Relaxed crystal structures

Si2B7P7 (R3m), relaxed in r2SCAN:
{"group": "R3m", "cell": {"a": 6.584, "c": 16.137}, "sites": [["Si", "3a", 0, 0, 0.001], ["Si", "3a", 0, 0, 0.1357], ["B", "3a", 0, 0, 0.497], ["P", "3a", 0, 0, 0.6215], ["B", "9b", 0.5002, 0.4998, -0.0025], ["B", "9b", 0.8301, 0.1699, 0.1639], ["P", "9b", 0.5007, 0.4993, 0.1232], ["P", "9b", 0.1762, 0.8238, 0.9519]]}

BeSiP2 (P-4m2), relaxed in r2SCAN:
{"group": "P-4m2", "cell": {"a": 3.606, "c": 5.119}, "sites": [["Be", "1a", 0, 0, 0], ["Si", "1c", 0.5, 0.5, 0.5], ["P", "2g", 0, 0.5, 0.2331]]}

Al7Si2P7 (R3m), relaxed in r2SCAN:
{"group": "R3m", "cell": {"a": 7.76, "c": 18.966}, "sites": [["Si", "3a", 0, 0, 0], ["Si", "3a", 0, 0, 0.122], ["Al", "3a", 0, 0, 0.4955], ["P", "3a", 0, 0, 0.6209], ["Al", "9b", 0.5016, 0.4984, -0.0021], ["Al", "9b", 0.8313, 0.1687, 0.1621], ["P", "9b", 0.5001, 0.4999, 0.122], ["P", "9b", 0.1615, 0.8385, 0.9556]]}

BeSiP2 (Pca21), relaxed in r2SCAN:
{"group": "Pca2_1", "cell": {"a": 6.238, "b": 7.22, "c": 11.854}, "sites": [["Si", "4a", 0.915, 0.8751, 0], ["Be", "4a", 0.9167, 0.3743, 0.0007], ["Si", "4a", 0.2493, 0.3753, 0.2513], ["Be", "4a", 0.2489, 0.8753, 0.2508], ["P", "4a", 0.9189, 0.8812, 0.1914], ["P", "4a", 0.9117, 0.3681, 0.1854], ["P", "4a", 0.2551, 0.3825, 0.4413], ["P", "4a", 0.2462, 0.8682, 0.4336]]}

BeSiP2 (Pna21), relaxed in r2SCAN:
{"group": "Pna2_1", "cell": {"a": 6.244, "b": 7.224, "c": 17.758}, "sites": [["Si", "4a", 0.7474, 0.1252, 0], ["Be", "4a", 0.7495, 0.6244, 0.0004], ["Si", "4a", 0.0822, 0.6251, 0.1677], ["Be", "4a", 0.0814, 0.1253, 0.1674], ["Si", "4a", 0.4166, 0.125, 0.3337], ["Be", "4a", 0.4173, 0.625, 0.3337], ["P", "4a", 0.7514, 0.1314, 0.1278], ["P", "4a", 0.7445, 0.6182, 0.1238], ["P", "4a", 0.0881, 0.6317, 0.2945], ["P", "4a", 0.0784, 0.1183, 0.2897], ["P", "4a", 0.422, 0.1324, 0.4607], ["P", "4a", 0.4139, 0.6182, 0.4558]]}
